Relaxed structures from a DFT study of a regular O atom near the interface of amorphous HfO2 on amorphous In3GaZn2O8

They can include metastable forms and reference structures, such as a clean host or a free molecule. Learned potentials proposed many of the starting structures, and made any amorphous part.

A reaction's end (Ga10HHf40In30O160Zn20, charge +1), relaxed in r2SCAN:
261
Lattice="11 0 0 0 11 0 0 0 26.6804" pbc="T T T"
In 1.674 9.335 0.175
O 4.32 5.653 0.326
O 5.09 10.936 0.508
Ga 0.857 4.079 0.753
O 3.324 8.209 0.762
In 9.628 1.819 0.945
O 10.528 5.421 0.89
Zn 5.124 1.81 1.09
O 0.305 7.892 1.094
Zn 6.887 7.305 1.406
O 6.992 5.219 1.462
O 7.462 9.605 1.466
O 8.823 7.3 1.57
In 9.622 9.384 1.77
O 0.599 2.612 1.919
In 4.853 9.347 1.887
O 0.715 10.274 1.886
In 1.942 0.988 1.968
O 1.867 5.092 2.026
H 2.556 7.925 2.084
In 3.747 6.026 2.228
Zn 7.238 0.334 2.299
In 8.908 5.266 2.344
Ga 0.673 6.496 2.261
O 9.245 0.408 2.488
O 3.664 2.081 2.476
Zn 6.049 3.994 2.545
O 6.476 2.156 2.553
O 5.315 7.402 2.748
O 9.181 3.211 2.763
O 3.147 10.337 2.897
O 2.21 7.533 2.963
O 5.828 10.517 3.491
O 4.697 4.756 3.671
O 10.585 6.003 3.654
In 1.472 9.381 3.725
Zn 4.318 0.631 3.801
In 0.097 3.431 3.938
O 10.266 9.115 3.877
Zn 7.835 2.41 3.985
Zn 3.446 3.23 4.039
O 0.767 1.253 4.239
O 7.944 5.618 4.244
In 9.967 0.165 4.518
In 5.816 6.556 4.69
In 9.274 7.388 4.683
O 7.304 8.078 4.848
O 8.013 0.669 4.96
O 1.905 3.839 4.977
In 6.674 9.917 5.332
O 3.583 1.503 5.351
O 9.883 3.679 5.607
O 3.826 6.926 5.61
O 7.114 3.104 5.681
O 1.819 9.192 5.726
Ga 8.156 4.646 5.849
In 1.551 1.345 6.216
O 4.702 9.791 6.213
In 2.634 5.312 6.311
O 6.355 5.52 6.391
O 10.707 0.114 6.51
Ga 3.372 8.492 6.494
O 9.888 8.01 6.556
Ga 4.275 0.5 6.821
Zn 5.565 3.64 6.91
In 7.645 1.428 6.986
Zn 0.33 9.227 6.984
O 7.435 10.358 7.215
O 5.576 1.618 7.397
O 8.869 5.357 7.418
O 3.866 4.255 7.533
O 1.015 5.613 7.492
In 10.6 4.036 7.676
O 2.731 0.36 7.761
O 0.881 2.34 7.946
Ga 9.155 7.101 7.939
O 9.103 2.361 8.069
Zn 6.385 6.093 8.2
O 2.889 8.139 8.241
In 10.353 0.621 8.565
O 7.548 7.587 8.75
O 6.363 4.108 8.817
O 0.535 9.804 8.854
Zn 1.481 6.787 9.003
In 7.041 9.704 9.117
O 10.414 7.064 9.286
Zn 5.424 1.334 9.418
Zn 2.125 2.036 9.393
In 2.682 9.865 9.469
In 4.345 4.492 9.603
O 4.956 10.41 9.574
O 7.301 1.198 9.671
O 9.083 10.059 9.718
In 8.045 3.378 9.753
O 10.059 4.277 9.798
O 5.291 6.46 9.836
O 4.003 2.472 9.887
O 2.664 5.682 10.235
Ga 10.532 8.834 10.257
O 10.45 1.245 10.516
O 2.321 0.502 10.694
O 1.339 8.035 10.701
Ga 9.808 5.946 10.782
In 7.023 7.096 11.03
In 3.768 7.24 11.104
In 8.552 0.588 11.246
O 1.663 3 11.2
O 8.017 5.287 11.167
O 6.638 9.128 11.161
O 9.17 7.699 11.338
In 10.611 3.07 11.609
O 3.534 9.2 11.584
Ga 5.143 10.162 11.567
Zn 0.793 0.418 11.847
O 8.494 2.712 11.758
In 3.575 1.954 11.938
O 4.07 4.115 12.074
In 2.037 4.833 12.114
O 10.826 9.727 12.072
O 5.443 0.922 12.216
O 10.875 5.272 12.178
O 5.398 6.804 12.542
In 1.355 8.376 12.785
Zn 8.05 4.237 12.897
O 8.081 10.725 13.036
O 10.813 1.534 13.146
In 9.149 8.829 13.113
O 2.6 6.628 13.189
Ga 4.99 5.142 13.26
O 2.591 1.008 13.544
O 5.205 9.886 13.668
O 6.396 4.12 13.787
O 10.72 7.533 13.876
O 1.224 3.956 13.955
Zn 5.875 8.083 13.994
O 7.726 7.721 14.055
Hf 6.361 0.451 14.218
Zn 3.377 10.394 14.337
O 9.197 4.616 14.406
Hf 10.97 5.617 14.385
Zn 9.769 0.745 14.67
Hf 1.174 2.056 14.69
O 2.238 8.794 14.683
O 4.31 5.32 14.993
O 5.185 1.951 15.076
O 8.072 0.456 15.395
Hf 3.136 7.012 15.351
O 0.473 10.969 15.371
Zn 8.274 6.734 15.56
O 10.424 2.451 15.659
O 4.892 8.004 15.669
Hf 5.81 3.917 15.759
O 1.48 5.943 15.841
O 2.452 2.407 16.226
O 5.849 10.791 16.179
O 9.986 5.976 16.26
O 3.105 10.749 16.286
O 7.471 2.821 16.367
Hf 9.239 3.886 16.428
O 6.94 5.47 16.375
Hf 1.351 9.761 16.656
Hf 4.332 1.234 16.843
O 7.627 7.963 17.042
Hf 5.803 8.961 17.205
Hf 7.776 0.936 17.319
O 4.659 3.426 17.339
O 2.51 7.855 17.301
O 10.794 8.313 17.362
O 0.119 4.131 17.596
Hf 0.628 6.44 17.663
O 9.469 10.703 17.651
Hf 2 3.335 17.916
O 9.226 2.097 18.247
O 8.601 4.664 18.219
O 5.932 1.294 18.317
Hf 7.056 6.044 18.344
Hf 9.032 8.828 18.323
O 5.288 7.409 18.422
O 4.476 9.921 18.533
O 7.215 10.045 18.522
O 1.282 10.688 18.464
O 3.351 1.902 18.674
O 2.168 5.203 18.72
O 0.879 2.148 19.123
Hf 10.47 0.578 19.224
Hf 3.561 8.162 19.33
Hf 5.229 3.022 19.43
Hf 10.025 3.695 19.433
O 5.958 4.847 19.354
O 10.65 5.886 19.506
O 8.322 7.214 19.494
O 1.444 7.73 19.726
O 10.002 9.502 19.981
Hf 5.892 10.715 20.038
Hf 2.491 0.673 20.072
O 6.808 2.462 20.51
Hf 1.494 5.793 20.635
O 3.59 6.616 20.65
O 4.504 1.045 20.73
O 9.809 1.953 20.707
O 8.701 4.518 20.747
O 2.704 9.703 20.722
O 5.088 9.062 20.936
O 0.626 0.191 20.999
O 0.473 4.001 21.035
O 4.248 3.699 21.114
Hf 9.259 6.37 21.143
Hf 0.678 9.084 21.181
O 7.33 10.687 21.386
O 2.286 1.926 21.706
O 0.068 6.99 21.886
Hf 7.469 3.498 22.002
Hf 0.308 2.151 22.065
O 7.985 7.622 22.113
Hf 4.365 5.498 22.177
O 6.372 5.212 22.381
O 2.236 5.644 22.529
Hf 4.135 2.152 22.624
Hf 3.887 9.126 22.578
Hf 8.146 9.539 22.681
O 1.938 8.564 22.815
O 10.167 9.414 22.777
O 4.157 0.024 23.122
O 8.803 5.369 23.109
O 6.167 2.372 23.26
O 8.872 2.618 23.289
O 4.762 7.355 23.301
O 4.013 4.058 23.589
O 0.594 0.677 23.716
O 0.423 3.254 23.811
Hf 7.195 6.592 23.803
Hf 1.322 6.868 23.814
O 8.577 10.935 24.246
O 7.19 8.656 24.294
Hf 9.711 4.191 24.53
O 3.218 1.869 24.556
Hf 7.495 1.719 24.693
Hf 10.467 10.262 24.655
O 6.112 0.199 24.916
O 10.871 5.928 24.877
O 3.705 9.195 24.903
O 5.71 5.77 25.022
O 2.75 6.28 25.07
Hf 4.122 0.126 25.248
O 0.547 8.518 25.203
Hf 1.165 1.9 25.26
O 8.056 3.507 25.527
O 8.322 6.299 25.519
Hf 3.883 4.225 25.562
Hf 4.405 7.34 25.61
Hf 7.231 9.89 26.093
O 10.848 0.551 26.192
O 10.608 3.124 26.209
O 9.246 9.151 26.18
O 5.321 3.057 26.321
O 2.18 3.492 26.301
Zn 6.745 4.673 26.312
Hf 9.966 7.132 26.307
O 2.401 0.367 26.513
O 7.92 0.941 26.645
O 5.935 8.284 26.653

A reaction's end (Ga10HHf40In30O160Zn20, charge +1), relaxed in r2SCAN:
261
Lattice="11 0 0 0 11 0 0 0 26.6804" pbc="T T T"
O 7.89 1.053 0.049
O 4.38 5.697 0.32
In 1.756 9.195 0.276
O 4.339 0.035 0.65
Ga 0.862 4.126 0.733
O 3.53 8.259 0.723
In 9.611 1.926 0.946
O 10.553 5.472 0.955
Zn 4.822 1.864 1.071
O 0.342 7.903 1.219
Zn 6.906 7.19 1.276
O 7.036 5.203 1.383
O 7.36 9.771 1.369
O 8.81 7.366 1.6
In 5.226 9.427 1.771
In 9.617 9.401 1.786
O 0.86 10.321 1.92
O 0.457 2.789 2.011
O 1.971 5.102 1.951
Zn 7.267 0.563 2.148
In 3.682 6.532 2.079
H 3.248 10.498 2.178
Zn 5.859 4.101 2.376
In 8.873 5.292 2.355
Ga 0.726 6.467 2.392
O 9.277 0.403 2.475
In 1.63 1.156 2.513
O 3.416 2.215 2.489
O 6.186 2.222 2.613
O 5.466 7.548 2.696
O 9.005 3.218 2.781
O 3.137 10.477 3.149
Zn 2.998 3.912 3.348
O 2.123 7.342 3.271
O 4.607 5.043 3.45
O 5.825 10.687 3.44
O 10.521 5.912 3.683
In 1.476 9.193 3.73
Zn 4.463 1.031 3.799
O 10.249 9.114 3.879
Zn 7.641 2.48 3.996
In 10.899 3.586 4.046
O 0.578 1.393 4.341
O 7.896 5.656 4.26
In 9.867 0.143 4.561
In 5.765 6.601 4.653
In 9.208 7.398 4.69
O 1.812 4.004 4.829
O 7.264 8.135 4.859
O 7.944 0.744 4.951
In 6.609 9.98 5.295
O 3.473 1.343 5.406
O 3.821 6.939 5.649
O 7 3.134 5.712
O 9.726 3.702 5.697
O 1.824 9.303 5.753
Ga 8.033 4.693 5.902
In 1.529 1.226 6.266
In 2.589 5.318 6.263
O 4.723 9.737 6.291
O 6.286 5.559 6.375
O 10.655 0.067 6.518
Ga 3.347 8.491 6.515
O 9.884 7.969 6.557
Ga 4.224 0.438 6.85
Zn 5.455 3.623 6.899
In 7.582 1.458 7.006
Zn 0.316 9.193 7.001
O 7.43 10.378 7.19
O 5.513 1.596 7.403
O 3.79 4.268 7.531
O 8.779 5.356 7.488
O 0.975 5.581 7.484
In 10.547 4.024 7.708
O 2.71 0.328 7.863
O 0.832 2.304 7.94
Ga 9.124 7.097 7.956
O 9.059 2.352 8.096
Zn 6.34 6.096 8.194
O 2.821 8.122 8.244
In 10.291 0.601 8.573
O 6.312 4.104 8.803
O 7.511 7.595 8.752
O 0.486 9.793 8.865
Zn 1.454 6.758 8.995
In 7 9.702 9.089
O 10.393 7.054 9.296
Zn 5.373 1.314 9.415
Zn 2.099 1.984 9.384
In 2.633 9.821 9.515
In 4.3 4.485 9.591
O 4.934 10.386 9.589
O 7.252 1.208 9.675
O 9.037 10.049 9.721
In 7.992 3.387 9.766
O 10.029 4.265 9.816
O 5.26 6.453 9.843
O 3.965 2.464 9.89
O 2.633 5.675 10.244
Ga 10.5 8.825 10.266
O 10.412 1.221 10.527
O 2.3 0.477 10.729
O 1.329 8.046 10.703
Ga 9.789 5.934 10.795
In 7.002 7.094 11.016
In 3.75 7.215 11.134
In 8.498 0.579 11.24
O 1.637 2.981 11.2
O 7.991 5.281 11.172
O 6.632 9.124 11.163
O 9.152 7.686 11.347
In 10.586 3.049 11.607
O 3.526 9.179 11.614
Ga 5.134 10.145 11.573
Zn 0.756 0.405 11.848
O 8.469 2.704 11.766
In 3.559 1.936 11.938
O 4.054 4.1 12.082
In 2.02 4.809 12.116
O 10.804 9.711 12.082
O 5.431 0.905 12.227
O 10.859 5.259 12.188
O 5.398 6.784 12.555
In 1.349 8.371 12.791
Zn 8.047 4.233 12.907
O 8.067 10.717 13.04
In 9.136 8.818 13.121
O 10.817 1.527 13.159
O 2.596 6.614 13.185
Ga 4.984 5.118 13.265
O 2.607 1.005 13.569
O 5.21 9.867 13.679
O 6.393 4.101 13.795
O 10.719 7.525 13.884
O 1.23 3.949 13.966
Zn 5.877 8.063 14.001
O 7.729 7.717 14.086
Hf 6.371 0.426 14.222
Zn 3.383 10.38 14.337
O 9.197 4.61 14.415
Hf 10.975 5.61 14.388
Zn 9.785 0.732 14.677
Hf 1.188 2.05 14.694
O 2.244 8.78 14.69
O 4.319 5.303 15.004
O 5.204 1.931 15.093
O 8.095 0.424 15.405
Hf 3.153 7.001 15.353
O 0.49 10.957 15.384
Zn 8.29 6.719 15.577
O 10.434 2.437 15.665
O 4.909 7.987 15.687
Hf 5.823 3.897 15.768
O 1.495 5.936 15.836
O 2.47 2.383 16.233
O 5.871 10.762 16.182
O 10.006 5.96 16.269
O 3.125 10.722 16.295
O 7.49 2.801 16.373
Hf 9.255 3.87 16.429
O 6.958 5.448 16.39
Hf 1.368 9.744 16.659
Hf 4.354 1.201 16.847
O 7.661 7.945 17.064
Hf 5.837 8.943 17.215
Hf 7.81 0.914 17.323
O 2.534 7.831 17.307
O 4.67 3.411 17.354
O 10.821 8.292 17.385
O 0.157 4.117 17.594
Hf 0.661 6.421 17.661
O 9.506 10.671 17.674
Hf 2.037 3.315 17.92
O 9.263 2.074 18.24
O 8.632 4.64 18.226
O 5.961 1.27 18.306
Hf 7.075 6.013 18.359
O 5.32 7.377 18.425
Hf 9.063 8.796 18.354
O 4.518 9.903 18.541
O 7.256 10.031 18.541
O 1.314 10.665 18.475
O 3.379 1.875 18.681
O 2.209 5.186 18.721
O 0.907 2.135 19.132
Hf 10.51 0.554 19.228
Hf 3.604 8.144 19.327
Hf 5.255 2.975 19.427
Hf 10.065 3.672 19.421
O 6.002 4.798 19.385
O 10.691 5.876 19.505
O 8.351 7.17 19.497
O 1.493 7.713 19.745
O 10.022 9.459 20.04
Hf 2.534 0.645 20.087
Hf 5.965 10.712 20.066
O 6.838 2.36 20.498
Hf 1.552 5.776 20.636
O 4.539 1.02 20.733
O 9.827 1.929 20.699
O 3.651 6.599 20.655
O 2.758 9.678 20.737
O 8.739 4.474 20.753
O 5.165 9.048 20.919
O 0.667 0.168 20.997
O 0.502 4.002 21.024
O 4.301 3.646 21.13
Hf 9.329 6.328 21.127
Hf 0.744 9.063 21.209
O 7.402 10.667 21.428
O 2.321 1.899 21.722
O 0.133 6.961 21.903
Hf 0.327 2.141 22.048
Hf 7.519 3.405 21.972
O 8.095 7.625 22.086
Hf 4.441 5.452 22.163
O 6.457 5.13 22.379
O 2.309 5.602 22.524
Hf 4.164 2.126 22.645
Hf 3.978 9.066 22.567
Hf 8.316 9.53 22.671
O 2.02 8.52 22.832
O 10.321 9.409 22.872
O 4.205 0 23.105
O 8.9 5.384 23.091
O 4.909 7.274 23.231
O 6.213 2.277 23.277
O 8.915 2.579 23.28
O 4.091 4.032 23.618
O 0.468 0.765 23.657
O 0.473 3.284 23.788
Hf 7.283 6.567 23.75
Hf 1.367 6.821 23.809
O 7.295 8.642 24.229
O 8.643 10.882 24.345
Hf 9.757 4.188 24.503
O 3.231 1.855 24.592
Hf 7.536 1.681 24.716
O 3.921 9.082 24.758
Hf 10.698 10.253 24.756
O 10.968 5.853 24.925
O 5.828 5.757 25.005
O 2.841 6.244 25.047
Hf 4.013 0.037 25.19
O 6.089 0.178 25.172
Hf 1.14 1.914 25.221
O 0.585 8.362 25.253
O 8.079 3.496 25.473
O 8.424 6.365 25.485
Hf 4.537 7.302 25.539
Hf 3.847 4.261 25.582
O 1.974 10.832 25.674
Hf 7.408 9.834 25.959
O 10.742 0.716 26.22
O 10.635 3.23 26.206
O 2.201 3.424 26.347
Zn 6.748 4.59 26.269
Hf 10.072 7.103 26.328
O 9.402 9.186 26.264
O 5.284 3.13 26.413
O 6.072 8.291 26.552

A reaction's end (Ga10HHf40In30O160Zn20, charge +1), relaxed in HSE06:
261
Lattice="11 0 0 0 11 0 0 0 26.6804" pbc="T T T"
O 5.871 8.321 0.012
In 1.45 9.517 0.17
O 4.187 5.82 0.382
O 5.101 10.951 0.527
O 3.209 8.429 0.64
Ga 0.808 4.034 0.75
O 10.511 5.416 0.852
In 9.661 1.752 0.964
Zn 5.103 1.809 1.14
O 0.236 7.933 1.097
Zn 6.812 7.226 1.374
H 2.792 7.965 1.405
O 6.992 5.19 1.456
O 8.76 7.285 1.532
O 7.432 9.63 1.476
In 9.56 9.324 1.813
O 0.587 2.54 1.887
In 4.906 9.377 1.926
O 1.803 4.997 2.036
O 0.715 10.3 1.995
In 1.964 0.978 2.053
Ga 0.692 6.49 2.238
In 8.907 5.266 2.335
In 3.668 5.982 2.349
Zn 7.246 0.335 2.364
O 9.252 0.366 2.49
O 6.523 2.163 2.549
O 3.677 2.045 2.56
Zn 6.045 3.987 2.558
O 5.278 7.41 2.745
O 9.228 3.224 2.771
O 2.206 7.417 2.881
O 3.184 10.292 2.92
O 10.547 6.02 3.604
O 5.845 10.527 3.551
O 4.714 4.746 3.699
In 1.55 9.194 3.656
Zn 4.293 0.577 3.884
In 0.123 3.467 3.947
O 10.27 9.082 3.877
Zn 7.891 2.408 3.989
Zn 3.456 3.209 4.104
O 7.943 5.622 4.24
O 0.75 1.342 4.293
In 10.032 0.132 4.495
In 5.827 6.569 4.693
In 9.277 7.374 4.687
O 1.927 3.96 4.928
O 7.311 8.078 4.858
O 8.08 0.653 4.961
O 3.559 1.492 5.408
In 6.705 9.911 5.364
O 9.905 3.727 5.61
O 3.846 6.942 5.625
O 7.143 3.101 5.677
O 1.836 9.202 5.684
Ga 8.17 4.652 5.846
O 4.72 9.806 6.226
In 1.543 1.257 6.251
In 2.644 5.34 6.324
O 6.374 5.523 6.381
O 10.715 0.071 6.51
Ga 3.379 8.515 6.488
O 9.908 7.959 6.556
Ga 4.292 0.498 6.87
Zn 5.594 3.647 6.923
In 7.666 1.431 6.958
Zn 0.346 9.195 6.966
O 7.443 10.376 7.232
O 5.604 1.622 7.396
O 8.868 5.335 7.435
O 3.895 4.295 7.528
O 1.036 5.581 7.523
In 10.611 4.016 7.671
O 2.744 0.325 7.79
O 0.887 2.312 7.937
Ga 9.168 7.073 7.946
O 9.12 2.326 8.058
Zn 6.402 6.077 8.2
O 2.87 8.153 8.223
In 10.345 0.591 8.569
O 7.558 7.582 8.739
O 6.377 4.102 8.832
O 0.521 9.784 8.851
Zn 1.492 6.776 9.023
In 7.057 9.689 9.12
O 10.413 7.046 9.3
Zn 5.452 1.347 9.428
Zn 2.128 2.015 9.399
In 2.67 9.838 9.486
In 4.347 4.49 9.591
O 5.006 10.421 9.558
O 7.324 1.238 9.708
In 8.063 3.362 9.746
O 9.078 10.058 9.731
O 10.057 4.257 9.791
O 5.296 6.441 9.843
O 4.01 2.477 9.888
O 2.687 5.681 10.258
Ga 10.528 8.822 10.262
O 10.456 1.226 10.513
O 2.33 0.482 10.699
O 1.329 8.039 10.709
Ga 9.808 5.926 10.785
In 7.025 7.074 11.012
In 3.796 7.21 11.139
O 1.666 2.991 11.196
O 8.024 5.283 11.167
O 6.637 9.093 11.15
In 8.564 0.596 11.255
O 9.166 7.685 11.335
O 3.567 9.176 11.521
Ga 5.159 10.152 11.539
In 10.624 3.052 11.595
Zn 0.791 0.4 11.849
O 8.526 2.716 11.757
In 3.578 1.943 11.929
O 4.059 4.093 12.097
In 2.043 4.813 12.116
O 10.822 9.706 12.084
O 5.432 0.905 12.21
O 10.883 5.249 12.169
O 5.417 6.773 12.549
In 1.323 8.329 12.786
Zn 8.041 4.219 12.897
O 8.072 10.713 13.019
O 10.825 1.529 13.147
In 9.135 8.816 13.094
O 2.614 6.619 13.171
Ga 4.982 5.121 13.272
O 2.602 1.01 13.537
O 5.199 9.88 13.662
O 6.388 4.102 13.793
O 1.231 3.949 13.948
O 10.701 7.5 13.861
Zn 5.875 8.077 13.987
O 7.733 7.761 14.095
Hf 6.358 0.437 14.209
Zn 3.368 10.383 14.333
O 9.185 4.609 14.412
Hf 10.96 5.589 14.378
Zn 9.78 0.756 14.693
Hf 1.185 2.046 14.681
O 2.226 8.781 14.659
O 4.311 5.317 15.002
O 5.191 1.936 15.083
Hf 3.126 7.009 15.35
O 8.067 0.468 15.38
O 0.485 10.974 15.385
Zn 8.269 6.728 15.57
O 10.439 2.466 15.651
O 4.881 7.998 15.665
Hf 5.81 3.908 15.765
O 1.47 5.933 15.827
O 2.451 2.398 16.229
O 5.859 10.787 16.187
O 9.987 5.961 16.256
O 3.109 10.738 16.285
O 7.467 2.814 16.376
Hf 9.235 3.876 16.434
O 6.937 5.459 16.384
Hf 1.358 9.754 16.664
Hf 4.329 1.234 16.843
O 7.613 7.942 17.065
Hf 5.789 8.949 17.203
Hf 7.758 0.926 17.309
O 4.666 3.4 17.339
O 2.483 7.847 17.279
O 10.78 8.306 17.367
O 0.107 4.126 17.603
Hf 0.618 6.432 17.646
O 9.441 10.698 17.655
Hf 1.982 3.325 17.912
O 9.224 2.093 18.231
O 8.6 4.665 18.218
O 5.922 1.282 18.331
Hf 9.019 8.822 18.327
Hf 7.05 6.035 18.351
O 5.279 7.402 18.425
O 4.468 9.902 18.532
O 7.195 10.033 18.52
O 1.269 10.688 18.464
O 3.341 1.908 18.677
O 2.151 5.192 18.713
O 0.874 2.142 19.126
Hf 10.459 0.578 19.216
O 5.944 4.833 19.342
Hf 5.217 3.012 19.443
Hf 10.012 3.691 19.432
Hf 3.579 8.149 19.37
O 10.646 5.891 19.507
O 8.314 7.211 19.508
O 1.46 7.729 19.738
O 10.002 9.505 19.968
Hf 5.858 10.701 20.022
Hf 2.47 0.684 20.076
O 6.791 2.47 20.526
Hf 1.484 5.79 20.628
O 4.485 1.04 20.726
O 9.801 1.951 20.69
O 8.68 4.518 20.739
O 3.579 6.582 20.662
O 2.686 9.715 20.733
O 5.046 9.034 20.922
O 0.61 0.194 20.993
O 0.451 4.002 21.03
O 4.249 3.691 21.147
Hf 9.251 6.358 21.143
Hf 0.669 9.084 21.167
O 7.285 10.644 21.375
O 2.271 1.921 21.715
O 0.062 6.987 21.881
Hf 7.452 3.511 22.013
Hf 0.289 2.152 22.061
O 7.967 7.588 22.131
Hf 4.325 5.477 22.216
O 6.337 5.205 22.419
O 2.208 5.636 22.532
Hf 4.124 2.144 22.642
Hf 3.866 9.139 22.587
O 10.125 9.385 22.748
Hf 8.097 9.509 22.673
O 1.916 8.574 22.818
O 4.186 0.028 23.12
O 8.775 5.337 23.102
O 6.164 2.371 23.268
O 8.875 2.607 23.266
O 4.737 7.352 23.305
O 3.994 4.046 23.65
O 0.528 0.681 23.71
O 0.408 3.242 23.812
Hf 7.17 6.576 23.811
Hf 1.288 6.875 23.799
O 8.552 10.91 24.204
O 7.14 8.648 24.298
O 3.169 1.809 24.533
Hf 9.704 4.178 24.524
Hf 10.425 10.233 24.605
Hf 7.52 1.699 24.658
O 6.107 0.227 24.944
O 10.844 5.926 24.86
O 3.721 9.219 24.857
O 2.739 6.311 25.045
O 5.673 5.795 25.076
O 0.505 8.511 25.188
Hf 4.119 0.127 25.265
Hf 1.17 1.871 25.255
O 8.014 3.502 25.474
O 8.301 6.293 25.501
Hf 3.817 4.343 25.616
Hf 4.391 7.386 25.577
Hf 7.218 9.903 26.11
O 10.926 0.416 26.203
O 10.564 3.04 26.197
O 2.118 3.525 26.246
O 9.21 9.145 26.168
Zn 6.714 4.622 26.315
Hf 9.933 7.126 26.302
O 5.195 3.18 26.473
O 2.43 0.418 26.561
O 7.982 0.93 26.599
